Relaxed structures from a DFT study of these cases:
- tricarbonyl(trimethylenemethane)ruthenium adsorbed on a full inhibitor layer of butylamine (bound by BuNH2 → C4H10N* + ½ H2; 5.6 per nm²) on bare TiN(100)
- the reaction [C4H10N]* + Ru(tmm)(CO)3 → [C4H10N]Ru(tmm)(CO)2* + CO (Ru(tmm)(CO)3 = tricarbonyl(trimethylenemethane)ruthenium) at a full inhibitor layer of butylamine (bound by BuNH2 → C4H10N* + ½ H2; 5.6 per nm²) on bare TiN(100)
- the reaction Ru(tmm)(CO)3 → Ru(tmm)(CO)2* + CO* (Ru(tmm)(CO)3 = tricarbonyl(trimethylenemethane)ruthenium) at a full inhibitor layer of butylamine (bound by BuNH2 → C4H10N* + ½ H2; 5.6 per nm²) on bare TiN(100)
- tricarbonyl(trimethylenemethane)ruthenium adsorbed on a full inhibitor layer of butylamine (bound by BuNH2 → C4H10N* + ½ H2; 5.6 per nm²), less one molecule per cell, on bare TiN(100)
- the reaction [C4H10N]* + Ru(tmm)(CO)3 → [C4H10N]Ru(tmm)(CO)2* + CO (Ru(tmm)(CO)3 = tricarbonyl(trimethylenemethane)ruthenium) at a full inhibitor layer of butylamine (bound by BuNH2 → C4H10N* + ½ H2; 5.6 per nm²), less one molecule per cell, on bare TiN(100)

They can include metastable forms and reference structures, such as a clean host or a free molecule. Learned potentials proposed many of the starting structures, and made any amorphous part.

A slab (C47H106N90O3RuTi80), relaxed in r2SCAN+rVV10 with the first 80 atoms held:
327
Lattice="13.3585 0 0 0 13.3585 0 0 0 32.5" pbc="T T F"
N 0 0 6
N 6.679 0 6
Ti 4.676 0.668 6
Ti 11.355 0.668 6
N 2.672 1.336 6
N 9.351 1.336 6
Ti 0.668 2.004 6
Ti 7.347 2.004 6
N 5.343 2.672 6
N 12.023 2.672 6
Ti 3.34 3.34 6
Ti 10.019 3.34 6
N 1.336 4.008 6
N 8.015 4.008 6
Ti 6.011 4.676 6
Ti 12.691 4.676 6
N 4.008 5.343 6
N 10.687 5.343 6
Ti 2.004 6.011 6
Ti 8.683 6.011 6
N 0 6.679 6
N 6.679 6.679 6
Ti 4.676 7.347 6
Ti 11.355 7.347 6
N 2.672 8.015 6
N 9.351 8.015 6
Ti 0.668 8.683 6
Ti 7.347 8.683 6
N 5.343 9.351 6
N 12.023 9.351 6
Ti 3.34 10.019 6
Ti 10.019 10.019 6
N 1.336 10.687 6
N 8.015 10.687 6
Ti 6.011 11.355 6
Ti 12.691 11.355 6
N 4.008 12.023 6
N 10.687 12.023 6
Ti 2.004 12.691 6
Ti 8.683 12.691 6
Ti 0 0 8.112
Ti 6.679 0 8.112
N 4.676 0.668 8.112
N 11.355 0.668 8.112
Ti 2.672 1.336 8.112
Ti 9.351 1.336 8.112
N 0.668 2.004 8.112
N 7.347 2.004 8.112
Ti 5.343 2.672 8.112
Ti 12.023 2.672 8.112
N 3.34 3.34 8.112
N 10.019 3.34 8.112
Ti 1.336 4.008 8.112
Ti 8.015 4.008 8.112
N 6.011 4.676 8.112
N 12.691 4.676 8.112
Ti 4.008 5.343 8.112
Ti 10.687 5.343 8.112
N 2.004 6.011 8.112
N 8.683 6.011 8.112
Ti 0 6.679 8.112
Ti 6.679 6.679 8.112
N 4.676 7.347 8.112
N 11.355 7.347 8.112
Ti 2.672 8.015 8.112
Ti 9.351 8.015 8.112
N 0.668 8.683 8.112
N 7.347 8.683 8.112
Ti 5.343 9.351 8.112
Ti 12.023 9.351 8.112
N 3.34 10.019 8.112
N 10.019 10.019 8.112
Ti 1.336 10.687 8.112
Ti 8.015 10.687 8.112
N 6.011 11.355 8.112
N 12.691 11.355 8.112
Ti 4.008 12.023 8.112
Ti 10.687 12.023 8.112
N 2.004 12.691 8.112
N 8.683 12.691 8.112
N 0 0 10.235
Ti 4.674 0.668 10.232
Ti 11.354 0.668 10.232
N 9.351 1.336 10.235
Ti 0.667 2.004 10.232
Ti 7.347 2.005 10.231
N 5.343 2.673 10.235
Ti 3.339 3.34 10.232
Ti 10.019 3.34 10.233
N 1.335 4.008 10.236
Ti 6.011 4.676 10.232
Ti 12.69 4.676 10.233
N 10.687 5.344 10.236
Ti 2.002 6.012 10.232
Ti 8.683 6.012 10.232
N 6.679 6.68 10.235
Ti 4.675 7.348 10.232
Ti 11.355 7.347 10.233
N 2.671 8.016 10.235
Ti 0.667 8.683 10.233
Ti 7.347 8.683 10.232
N 12.022 9.351 10.235
Ti 3.338 10.02 10.232
Ti 10.018 10.019 10.232
N 8.015 10.687 10.235
Ti 6.01 11.355 10.231
Ti 12.69 11.355 10.232
N 4.007 12.023 10.235
Ti 2.003 12.691 10.233
Ti 8.683 12.691 10.232
N 6.679 0 10.252
N 2.671 1.336 10.253
N 12.023 2.671 10.253
N 8.016 4.008 10.252
N 4.008 5.344 10.253
N 0 6.679 10.254
N 9.351 8.015 10.253
N 5.343 9.351 10.252
N 1.336 10.687 10.253
N 10.687 12.022 10.253
Ti 9.349 1.334 12.218
Ti 5.341 2.671 12.218
Ti 1.334 4.007 12.219
Ti 10.686 5.342 12.219
Ti 6.677 6.678 12.218
Ti 2.67 8.014 12.219
Ti 12.021 9.349 12.219
Ti 8.013 10.686 12.218
Ti 4.005 12.022 12.218
Ti 13.357 13.357 12.219
N 4.676 0.668 12.316
N 11.351 0.666 12.339
N 0.67 2.003 12.317
N 7.345 2.004 12.336
N 3.337 3.34 12.34
N 10.021 3.339 12.317
N 6.013 4.675 12.315
N 12.688 4.674 12.344
N 2.005 6.011 12.316
N 8.681 6.011 12.338
N 4.674 7.349 12.339
N 11.357 7.347 12.318
N 0.665 8.682 12.342
N 7.349 8.683 12.316
N 3.341 10.019 12.316
N 10.016 10.017 12.338
N 6.009 11.356 12.336
N 12.692 11.354 12.316
N 2.001 12.69 12.342
N 8.683 12.69 12.317
Ti 6.68 0.007 12.58
Ti 2.673 1.343 12.586
Ti 12.025 2.675 12.587
Ti 8.016 4.014 12.581
Ti 4.008 5.35 12.581
Ti 0.003 6.684 12.59
Ti 9.352 8.021 12.585
Ti 5.344 9.359 12.581
Ti 1.337 10.692 12.586
Ti 10.688 12.028 12.583
N 6.72 0.002 14.506
N 2.723 1.337 14.513
N 12.068 2.629 14.513
N 8.061 3.991 14.507
N 4.067 5.349 14.505
N 0.057 6.656 14.516
N 9.397 7.996 14.511
N 5.399 9.364 14.506
N 1.382 10.671 14.512
N 10.73 11.994 14.508
H 4.372 2.526 14.938
H 5.714 6.549 14.91
H 7.037 10.57 14.932
H 2.018 0.776 14.984
H 8.378 1.171 14.956
H 11.36 2.053 14.961
H 7.349 3.43 14.966
H 0.37 3.784 14.986
H 3.367 4.79 14.986
H 9.724 5.151 14.961
H 12.718 6.077 14.976
H 8.687 7.43 14.967
H 1.705 7.839 14.967
H 4.695 8.806 14.981
H 11.057 9.159 14.97
H 0.678 10.101 14.973
H 10.019 11.422 14.956
H 3.027 11.858 14.959
H 6 12.813 14.969
H 12.38 13.162 14.988
C 5.066 5.825 15.43
C 6.391 9.837 15.441
C 7.709 0.451 15.454
C 3.711 1.809 15.451
C 13.05 3.067 15.475
C 9.052 4.432 15.457
C 1.046 7.11 15.464
C 10.387 8.436 15.463
C 2.366 11.132 15.46
C 11.709 12.435 15.471
H 4.369 0.99 15.785
H 0.332 2.233 15.805
H 9.698 3.599 15.778
H 5.734 5.011 15.751
H 1.705 6.285 15.782
H 11.036 7.603 15.781
H 7.062 9.023 15.759
H 3.025 10.31 15.785
H 12.357 11.604 15.793
H 8.358 12.981 15.779
H 10.537 0.621 16.406
H 6.551 2.011 16.383
H 2.532 3.362 16.367
H 11.86 4.608 16.387
H 7.9 5.992 16.39
H 3.902 7.379 16.364
H 13.233 8.65 16.408
H 9.228 9.986 16.405
H 5.224 11.383 16.383
H 1.184 12.674 16.39
C 7.098 1.111 16.687
C 3.107 2.483 16.68
C 12.429 3.726 16.703
C 8.444 5.09 16.692
C 4.474 6.494 16.667
C 0.436 7.756 16.705
C 9.778 9.086 16.702
C 5.782 10.487 16.68
C 1.754 11.788 16.694
C 11.079 13.074 16.705
H 6.342 0.431 17.102
H 2.377 1.795 17.128
H 11.691 3.033 17.131
H 7.686 4.411 17.106
H 3.741 5.808 17.113
H 13.05 7.064 17.123
H 9.025 8.4 17.115
H 5.034 9.799 17.097
H 1.017 11.095 17.124
H 10.314 12.387 17.092
H 4.873 3.555 17.282
H 0.818 4.799 17.347
H 6.254 7.54 17.265
H 7.556 11.508 17.342
H 3.519 12.838 17.328
H 12.831 0.726 17.442
H 8.874 2.122 17.354
H 10.22 6.099 17.36
H 2.201 8.793 17.365
H 11.55 10.103 17.371
C 4.14 2.871 17.729
C 5.514 6.865 17.713
C 12.066 0.034 17.817
C 8.114 1.449 17.768
C 0.079 4.11 17.775
C 9.46 5.424 17.774
C 1.453 8.106 17.782
C 10.795 9.422 17.783
C 6.8 10.83 17.758
C 2.775 12.157 17.76
H 4.701 1.978 18.021
H 6.065 5.964 18
H 7.336 9.919 18.042
H 8.645 0.535 18.054
H 0.639 3.219 18.081
H 9.993 4.509 18.055
H 2.001 7.202 18.068
H 11.334 8.51 18.063
H 3.326 11.257 18.053
H 12.601 12.477 18.093
H 1.61 0.35 18.742
H 2.965 4.409 18.726
H 12.223 5.638 18.734
H 4.363 8.414 18.718
H 10.909 1.572 18.826
H 6.972 3.007 18.767
H 8.326 6.982 18.78
H 0.291 9.647 18.784
H 9.642 10.966 18.789
H 5.646 12.379 18.757
C 7.496 2.079 19.009
C 3.533 3.508 18.973
C 12.797 4.747 19.001
C 8.845 6.05 19.018
C 4.92 7.504 18.96
C 0.829 8.727 19.026
C 10.174 10.041 19.028
C 6.179 11.457 19
C 2.155 12.797 18.995
C 11.404 0.624 19.055
H 10.643 13.304 19.449
H 6.768 1.405 19.469
H 2.848 2.813 19.464
H 12.112 4.051 19.493
H 8.114 5.377 19.474
H 4.226 6.822 19.454
H 0.114 8.04 19.488
H 9.453 9.358 19.487
H 5.46 10.776 19.463
H 1.446 12.117 19.475
H 4.304 3.788 19.696
H 0.193 5.047 19.731
H 5.697 7.772 19.68
H 6.94 11.697 19.746
H 2.917 13.061 19.733
H 12.132 0.809 19.845
H 8.257 2.311 19.758
H 9.607 6.273 19.769
H 1.589 8.967 19.773
H 10.934 10.277 19.777
O 0.77 2.012 20.852
O 2.359 6.373 21.125
C 0.922 2.854 21.612
C 1.92 5.547 21.785
Ru 1.212 4.197 22.937
C 12.778 4.866 22.94
O 11.707 5.266 22.962
H 3.346 2.37 23.445
H 3.998 4.084 23.562
C 3.166 3.406 23.703
H 1.183 1.797 24.488
C 1.049 2.846 24.721
C 2.191 3.707 24.706
H 2.705 5.815 24.76
C 1.902 5.098 24.873
H 0.223 3.086 25.378
H 1.095 5.386 25.535

A slab (C47H106N90O3RuTi80), relaxed in r2SCAN+rVV10 with the first 80 atoms held:
327
Lattice="13.3585 0 0 0 13.3585 0 0 0 32.5" pbc="T T F"
N 0 0 6
N 6.679 0 6
Ti 4.676 0.668 6
Ti 11.355 0.668 6
N 2.672 1.336 6
N 9.351 1.336 6
Ti 0.668 2.004 6
Ti 7.347 2.004 6
N 5.343 2.672 6
N 12.023 2.672 6
Ti 3.34 3.34 6
Ti 10.019 3.34 6
N 1.336 4.008 6
N 8.015 4.008 6
Ti 6.011 4.676 6
Ti 12.691 4.676 6
N 4.008 5.343 6
N 10.687 5.343 6
Ti 2.004 6.011 6
Ti 8.683 6.011 6
N 0 6.679 6
N 6.679 6.679 6
Ti 4.676 7.347 6
Ti 11.355 7.347 6
N 2.672 8.015 6
N 9.351 8.015 6
Ti 0.668 8.683 6
Ti 7.347 8.683 6
N 5.343 9.351 6
N 12.023 9.351 6
Ti 3.34 10.019 6
Ti 10.019 10.019 6
N 1.336 10.687 6
N 8.015 10.687 6
Ti 6.011 11.355 6
Ti 12.691 11.355 6
N 4.008 12.023 6
N 10.687 12.023 6
Ti 2.004 12.691 6
Ti 8.683 12.691 6
Ti 0 0 8.112
Ti 6.679 0 8.112
N 4.676 0.668 8.112
N 11.355 0.668 8.112
Ti 2.672 1.336 8.112
Ti 9.351 1.336 8.112
N 0.668 2.004 8.112
N 7.347 2.004 8.112
Ti 5.343 2.672 8.112
Ti 12.023 2.672 8.112
N 3.34 3.34 8.112
N 10.019 3.34 8.112
Ti 1.336 4.008 8.112
Ti 8.015 4.008 8.112
N 6.011 4.676 8.112
N 12.691 4.676 8.112
Ti 4.008 5.343 8.112
Ti 10.687 5.343 8.112
N 2.004 6.011 8.112
N 8.683 6.011 8.112
Ti 0 6.679 8.112
Ti 6.679 6.679 8.112
N 4.676 7.347 8.112
N 11.355 7.347 8.112
Ti 2.672 8.015 8.112
Ti 9.351 8.015 8.112
N 0.668 8.683 8.112
N 7.347 8.683 8.112
Ti 5.343 9.351 8.112
Ti 12.023 9.351 8.112
N 3.34 10.019 8.112
N 10.019 10.019 8.112
Ti 1.336 10.687 8.112
Ti 8.015 10.687 8.112
N 6.011 11.355 8.112
N 12.691 11.355 8.112
Ti 4.008 12.023 8.112
Ti 10.687 12.023 8.112
N 2.004 12.691 8.112
N 8.683 12.691 8.112
N -0.001 0 10.236
Ti 4.674 0.668 10.232
Ti 11.354 0.668 10.231
N 9.35 1.336 10.235
Ti 0.667 2.004 10.232
Ti 7.346 2.004 10.231
N 5.342 2.672 10.235
Ti 3.338 3.34 10.233
Ti 10.018 3.34 10.231
N 1.335 4.008 10.236
Ti 6.01 4.676 10.232
Ti 12.69 4.676 10.233
N 10.686 5.344 10.236
Ti 2.002 6.012 10.232
Ti 8.682 6.012 10.232
N 6.678 6.68 10.235
Ti 4.674 7.348 10.232
Ti 11.354 7.347 10.232
N 2.671 8.016 10.236
Ti 0.667 8.683 10.233
Ti 7.346 8.683 10.232
N 12.022 9.351 10.236
Ti 3.338 10.019 10.232
Ti 10.018 10.019 10.232
N 8.014 10.687 10.235
Ti 6.01 11.355 10.232
Ti 12.69 11.354 10.232
N 4.006 12.023 10.236
Ti 2.003 12.691 10.233
Ti 8.682 12.69 10.232
N 6.679 0 10.252
N 2.671 1.336 10.253
N 12.022 2.672 10.252
N 8.015 4.008 10.252
N 4.007 5.344 10.252
N -0.001 6.679 10.253
N 9.351 8.015 10.252
N 5.343 9.351 10.252
N 1.335 10.687 10.253
N 10.686 12.022 10.252
Ti 9.348 1.334 12.219
Ti 5.341 2.671 12.219
Ti 1.333 4.006 12.22
Ti 10.685 5.342 12.22
Ti 6.677 6.678 12.219
Ti 2.669 8.014 12.22
Ti 12.02 9.349 12.22
Ti 8.012 10.686 12.219
Ti 4.005 12.022 12.219
Ti 13.356 13.357 12.22
N 4.677 0.668 12.314
N 11.351 0.666 12.337
N 0.67 2.003 12.314
N 7.344 2.004 12.336
N 3.337 3.339 12.341
N 10.019 3.339 12.315
N 6.013 4.675 12.315
N 12.687 4.674 12.341
N 2.005 6.011 12.316
N 8.68 6.011 12.338
N 4.673 7.348 12.338
N 11.356 7.347 12.317
N 0.665 8.682 12.34
N 7.349 8.683 12.316
N 3.34 10.019 12.316
N 10.015 10.017 12.338
N 6.009 11.355 12.337
N 12.691 11.354 12.317
N 2.001 12.691 12.342
N 8.683 12.69 12.316
Ti 6.679 0.007 12.582
Ti 2.672 1.341 12.586
Ti 12.023 2.675 12.579
Ti 8.016 4.013 12.582
Ti 4.008 5.35 12.582
Ti 0.002 6.685 12.588
Ti 9.352 8.021 12.585
Ti 5.344 9.358 12.582
Ti 1.337 10.692 12.587
Ti 10.687 12.028 12.583
N 6.724 0.002 14.508
N 2.729 1.329 14.512
N 12.069 2.636 14.503
N 8.063 3.997 14.507
N 4.066 5.348 14.506
N 0.055 6.665 14.513
N 9.4 8.003 14.51
N 5.397 9.36 14.506
N 1.382 10.673 14.513
N 10.73 12.006 14.508
H 4.367 2.535 14.938
H 5.71 6.553 14.915
H 7.036 10.565 14.935
H 2.036 0.752 14.983
H 8.376 1.182 14.952
H 11.368 2.06 14.963
H 7.351 3.44 14.971
H 0.36 3.818 14.951
H 3.366 4.789 14.986
H 9.723 5.165 14.952
H 12.71 6.096 14.976
H 8.691 7.439 14.972
H 1.7 7.853 14.963
H 4.691 8.804 14.981
H 11.054 9.178 14.961
H 0.674 10.109 14.975
H 10.017 11.444 14.966
H 3.033 11.853 14.962
H 6.008 12.809 14.974
H 12.384 13.176 14.968
C 13.057 3.091 15.449
C 5.064 5.825 15.432
C 6.388 9.832 15.443
C 7.713 0.458 15.453
C 3.714 1.81 15.451
C 9.057 4.443 15.452
C 1.045 7.12 15.46
C 10.39 8.453 15.458
C 2.368 11.131 15.462
C 11.715 12.453 15.462
H 4.38 0.997 15.783
H 0.356 2.267 15.772
H 9.709 3.614 15.771
H 5.735 5.011 15.752
H 1.708 6.298 15.773
H 11.045 7.625 15.777
H 7.058 9.017 15.761
H 3.022 10.307 15.791
H 12.365 11.624 15.786
H 8.369 12.992 15.776
H 10.541 0.641 16.392
H 6.548 2.011 16.386
H 2.523 3.353 16.365
H 11.869 4.628 16.374
H 7.9 5.997 16.389
H 3.892 7.37 16.37
H 13.232 8.656 16.41
H 9.226 10 16.399
H 5.215 11.373 16.384
H 1.183 12.674 16.385
C 7.104 1.115 16.689
C 3.102 2.477 16.68
C 12.443 3.746 16.682
C 8.452 5.1 16.69
C 4.467 6.486 16.671
C 0.434 7.761 16.704
C 9.781 9.103 16.697
C 5.779 10.482 16.682
C 1.755 11.791 16.694
C 11.098 13.106 16.696
H 6.355 0.429 17.108
H 2.374 1.783 17.122
H 11.71 3.05 17.114
H 7.701 4.416 17.109
H 3.736 5.795 17.113
H 13.047 7.067 17.117
H 9.033 8.415 17.114
H 5.038 9.79 17.104
H 1.02 11.098 17.128
H 10.349 12.417 17.11
H 8.874 2.142 17.347
H 4.854 3.563 17.296
H 0.839 4.815 17.311
H 10.225 6.122 17.345
H 6.236 7.545 17.282
H 7.546 11.52 17.334
H 3.513 12.856 17.324
H 12.858 0.784 17.368
H 2.197 8.794 17.373
H 11.551 10.13 17.359
C 4.125 2.871 17.736
C 0.103 4.126 17.745
C 5.501 6.859 17.723
C 12.108 0.097 17.779
C 8.122 1.462 17.765
C 9.472 5.443 17.765
C 1.45 8.105 17.784
C 10.799 9.447 17.775
C 6.799 10.835 17.755
C 2.775 12.17 17.759
H 8.663 0.553 18.049
H 4.693 1.982 18.029
H 0.664 3.233 18.042
H 10.012 4.532 18.046
H 6.06 5.96 18.004
H 7.346 9.93 18.038
H 1.998 7.198 18.063
H 11.342 8.538 18.055
H 3.333 11.275 18.051
H 12.654 12.55 18.063
H 1.601 0.355 18.748
H 2.933 4.398 18.73
H 12.257 5.65 18.727
H 4.332 8.389 18.735
H 10.943 1.637 18.778
H 6.969 3.01 18.766
H 8.328 6.994 18.771
H 0.284 9.637 18.796
H 9.643 10.989 18.78
H 5.633 12.373 18.757
C 11.476 0.713 19.02
C 7.503 2.087 19.008
C 3.505 3.499 18.978
C 12.837 4.759 18.979
C 8.858 6.068 19.01
C 4.896 7.482 18.972
C 0.825 8.716 19.031
C 10.179 10.067 19.019
C 6.178 11.457 18.999
C 2.154 12.804 18.997
H 10.752 0.028 19.47
H 6.783 1.406 19.471
H 2.822 2.8 19.466
H 12.161 4.06 19.479
H 8.137 5.389 19.473
H 4.205 6.79 19.458
H 0.109 8.025 19.488
H 9.462 9.382 19.481
H 5.469 10.769 19.467
H 1.452 12.118 19.478
H 4.271 3.783 19.705
H 0.245 5.056 19.698
H 5.667 7.75 19.699
H 6.941 11.708 19.741
H 2.916 13.071 19.733
H 12.23 0.948 19.773
H 8.264 2.327 19.754
H 9.621 6.302 19.757
H 1.583 8.952 19.781
H 10.94 10.307 19.766
O 0.853 2.095 21.149
O 2.389 6.441 21.31
C 0.789 3.023 21.816
C 1.745 5.717 21.919
O 11.324 5.552 22.065
C 12.353 5.167 22.384
Ru 0.695 4.531 22.987
H 2.547 2.844 24.363
C 2.314 3.901 24.406
H 3.16 4.575 24.431
H 0.16 2.365 24.773
C 13.339 3.432 24.807
C 0.787 5.704 24.895
H 1.599 6.419 24.93
C 1.088 4.311 25.018
H 12.358 3.74 25.146
H 13.182 6.061 25.237

A slab (C43H96N89O3RuTi80), relaxed in r2SCAN+rVV10 with the first 80 atoms held:
312
Lattice="13.3585 0 0 0 13.3585 0 0 0 30" pbc="T T F"
N 0 0 6
N 6.679 0 6
Ti 4.676 0.668 6
Ti 11.355 0.668 6
N 2.672 1.336 6
N 9.351 1.336 6
Ti 0.668 2.004 6
Ti 7.347 2.004 6
N 5.343 2.672 6
N 12.023 2.672 6
Ti 3.34 3.34 6
Ti 10.019 3.34 6
N 1.336 4.008 6
N 8.015 4.008 6
Ti 6.011 4.676 6
Ti 12.691 4.676 6
N 4.008 5.343 6
N 10.687 5.343 6
Ti 2.004 6.011 6
Ti 8.683 6.011 6
N 0 6.679 6
N 6.679 6.679 6
Ti 4.676 7.347 6
Ti 11.355 7.347 6
N 2.672 8.015 6
N 9.351 8.015 6
Ti 0.668 8.683 6
Ti 7.347 8.683 6
N 5.343 9.351 6
N 12.023 9.351 6
Ti 3.34 10.019 6
Ti 10.019 10.019 6
N 1.336 10.687 6
N 8.015 10.687 6
Ti 6.011 11.355 6
Ti 12.691 11.355 6
N 4.008 12.023 6
N 10.687 12.023 6
Ti 2.004 12.691 6
Ti 8.683 12.691 6
Ti 0 0 8.112
Ti 6.679 0 8.112
N 4.676 0.668 8.112
N 11.355 0.668 8.112
Ti 2.672 1.336 8.112
Ti 9.351 1.336 8.112
N 0.668 2.004 8.112
N 7.347 2.004 8.112
Ti 5.343 2.672 8.112
Ti 12.023 2.672 8.112
N 3.34 3.34 8.112
N 10.019 3.34 8.112
Ti 1.336 4.008 8.112
Ti 8.015 4.008 8.112
N 6.011 4.676 8.112
N 12.691 4.676 8.112
Ti 4.008 5.343 8.112
Ti 10.687 5.343 8.112
N 2.004 6.011 8.112
N 8.683 6.011 8.112
Ti 0 6.679 8.112
Ti 6.679 6.679 8.112
N 4.676 7.347 8.112
N 11.355 7.347 8.112
Ti 2.672 8.015 8.112
Ti 9.351 8.015 8.112
N 0.668 8.683 8.112
N 7.347 8.683 8.112
Ti 5.343 9.351 8.112
Ti 12.023 9.351 8.112
N 3.34 10.019 8.112
N 10.019 10.019 8.112
Ti 1.336 10.687 8.112
Ti 8.015 10.687 8.112
N 6.011 11.355 8.112
N 12.691 11.355 8.112
Ti 4.008 12.023 8.112
Ti 10.687 12.023 8.112
N 2.004 12.691 8.112
N 8.683 12.691 8.112
N -0.001 0.001 10.234
Ti 4.682 0.666 10.234
Ti 11.355 0.677 10.232
N 9.349 1.338 10.238
Ti 0.661 2.007 10.23
Ti 7.346 2.006 10.234
N 5.343 2.672 10.238
Ti 3.336 3.327 10.235
Ti 10.015 3.341 10.234
N 1.335 4.007 10.236
Ti 6.006 4.676 10.234
Ti 12.691 4.683 10.237
N 10.686 5.344 10.241
Ti 2.015 6.003 10.226
Ti 8.684 6.01 10.234
N 6.679 6.678 10.236
Ti 4.675 7.344 10.225
Ti 11.347 7.351 10.238
N 2.671 8.013 10.226
Ti 0.654 8.645 10.223
Ti 7.344 8.684 10.232
N 12.023 9.351 10.235
Ti 3.373 10.007 10.212
Ti 10.018 10.01 10.236
N 1.335 10.688 10.248
N 8.015 10.687 10.239
Ti 6.012 11.362 10.232
Ti 12.655 11.367 10.221
N 4.007 12.024 10.231
Ti 2.015 12.731 10.222
Ti 8.688 12.689 10.235
N 6.682 0 10.255
N 2.674 1.341 10.252
N 12.022 2.676 10.255
N 8.012 4.009 10.256
N 4.008 5.339 10.251
N 13.357 6.672 10.257
N 9.349 8.014 10.256
N 5.35 9.351 10.251
N 10.68 12.023 10.258
Ti 13.357 0.004 12.218
Ti 9.348 1.336 12.224
Ti 5.336 2.671 12.223
Ti 1.336 3.999 12.222
Ti 10.687 5.345 12.228
Ti 6.674 6.68 12.219
Ti 2.671 8.011 12.207
Ti 12.026 9.348 12.224
Ti 1.339 10.688 12.224
Ti 8.012 10.684 12.224
Ti 4.004 12.024 12.216
N 4.678 0.665 12.323
N 11.353 0.673 12.341
N 0.673 2.002 12.312
N 7.344 2.005 12.336
N 3.336 3.33 12.335
N 10.017 3.341 12.321
N 5.995 4.678 12.339
N 2.013 6.004 12.307
N 8.678 6.01 12.341
N 11.357 7.348 12.33
N 4.677 7.352 12.317
N 0.676 8.693 12.339
N 7.347 8.682 12.315
N 3.327 10.018 12.312
N 10.015 10.014 12.344
N 6.006 11.35 12.343
N 12.709 11.354 12.34
N 8.683 12.69 12.329
N 12.692 4.681 12.355
N 1.998 12.686 12.351
Ti 6.685 0.007 12.59
Ti 2.671 1.329 12.605
Ti 12.018 2.673 12.582
Ti 8.014 4.013 12.588
Ti 4 5.355 12.585
Ti 0.013 6.69 12.58
Ti 9.345 8.019 12.592
Ti 5.332 9.357 12.568
Ti 10.696 12.02 12.574
N 6.735 0.009 14.516
N 2.718 1.298 14.533
N 12.107 2.676 14.504
N 8.036 3.994 14.513
N 3.928 5.449 14.509
N 0.176 6.802 14.515
N 9.338 7.991 14.521
N 5.31 9.312 14.496
N 10.787 11.999 14.506
H 2.611 10.19 14.639
H 1.913 7.94 14.655
H 1.189 11.277 14.736
H 0.355 3.965 14.764
H 12.473 13.164 14.845
H 3.029 5.232 14.933
H 4.662 8.654 14.923
H 2.011 0.732 14.997
H 8.43 1.129 14.965
H 11.455 2.105 15.034
H 4.421 2.406 14.977
H 7.32 3.431 14.965
H 9.658 5.199 14.991
H 8.614 7.432 14.966
H 10.949 9.198 15.004
H 6.895 10.556 14.992
H 10.085 11.469 15.015
H 5.972 12.894 14.992
H 5.681 6.428 15.059
H 12.843 6.355 15.109
H 13.154 9.36 15.061
C 1.06 7.642 15.288
C 1.988 10.786 15.312
C 13.105 3.267 15.361
C 11.833 12.448 15.388
C 7.749 0.417 15.459
C 3.705 1.745 15.49
C 9.01 4.452 15.474
C 4.914 5.775 15.51
C 10.295 8.462 15.49
C 6.23 9.826 15.478
H 0.452 2.514 15.74
H 2.624 11.582 15.702
H 12.495 11.618 15.694
H 9.682 3.635 15.785
H 5.462 4.88 15.849
H 10.961 7.647 15.829
H 8.384 12.926 15.764
H 4.297 0.896 15.871
C 0.393 8.896 15.856
H 6.888 9.029 15.86
H 11.883 4.849 16.14
H 1.515 7.09 16.125
H 2.678 3.433 16.339
H 5.017 11.399 16.333
H 10.673 0.618 16.355
H 6.616 1.971 16.427
H 7.797 5.954 16.426
H 3.817 7.397 16.405
C 1.368 9.934 16.411
H 9.084 9.991 16.398
C 12.523 4.049 16.532
H 13.044 8.581 16.629
C 11.313 13.135 16.645
C 7.169 1.068 16.711
C 3.11 2.488 16.683
C 8.378 5.071 16.718
C 4.31 6.471 16.726
C 9.649 9.105 16.714
C 5.548 10.498 16.668
H 1.011 5.097 16.825
H 13.053 0.973 17.044
H 2.16 9.435 16.986
H 6.422 0.386 17.14
H 2.276 1.896 17.081
H 11.856 3.394 17.108
H 7.649 4.358 17.129
H 3.511 5.831 17.127
H 8.904 8.408 17.122
H 4.773 9.822 17.057
H 0.843 10.588 17.118
H 10.658 12.435 17.182
H 8.943 2.101 17.354
H 4.92 3.386 17.43
C 0.24 4.623 17.445
H 10.121 6.139 17.379
H 6.102 7.423 17.432
H 11.387 10.167 17.413
H 7.311 11.497 17.386
C 12.417 0.255 17.576
C 8.209 1.4 17.773
C 4.114 2.741 17.801
C 9.389 5.438 17.795
C 5.308 6.779 17.831
C 10.632 9.479 17.816
C 6.528 10.837 17.782
H 13.067 12.769 17.834
H 12.604 6.485 17.935
O 2.727 12.835 17.88
H 8.768 0.492 18.025
H 0.739 3.803 17.971
H 4.591 1.792 18.073
H 9.956 4.542 18.073
H 5.8 5.852 18.146
H 11.176 8.581 18.135
H 7.041 9.919 18.091
C 13.065 5.636 18.448
H 11.211 1.728 18.615
H 4.185 8.393 18.745
H 9.432 11.035 18.742
H 5.393 12.428 18.727
C 11.874 0.891 18.848
H 7.042 2.903 18.823
H 3.022 4.326 18.811
H 8.192 6.948 18.798
C 7.601 1.988 19.039
C 3.49 3.365 19.041
C 8.753 6.042 19.04
C 4.66 7.451 19.034
C 9.946 10.111 19.02
C 5.873 11.481 18.992
C 2.456 12.581 18.963
H 12.302 5.191 19.093
H 0.501 6.025 19.089
H 13.229 10.855 19.307
H 11.292 0.169 19.428
H 9.197 9.434 19.439
H 1.962 9.567 19.425
H 5.098 10.828 19.406
H 6.906 1.283 19.503
H 12.674 1.269 19.487
H 2.711 2.716 19.455
H 8.055 5.34 19.503
H 3.887 6.812 19.469
H 8.369 2.233 19.776
H 4.233 3.534 19.824
H 9.507 6.305 19.786
H 5.391 7.675 19.815
H 10.659 10.347 19.812
H 6.596 11.685 19.785
C 0.021 11.142 20.342
C 2.066 9.87 20.46
H 12.552 11.65 20.82
Ru 2.008 12.097 20.756
H 2.841 9.37 21.028
C 0.915 10.368 21.146
C 1.357 0.444 21.323
C 3.758 12.311 21.501
O 0.946 1.446 21.691
O 4.789 12.421 21.982
C 1.164 10.896 22.451
H 0.356 11.389 22.977
H 1.918 10.424 23.069
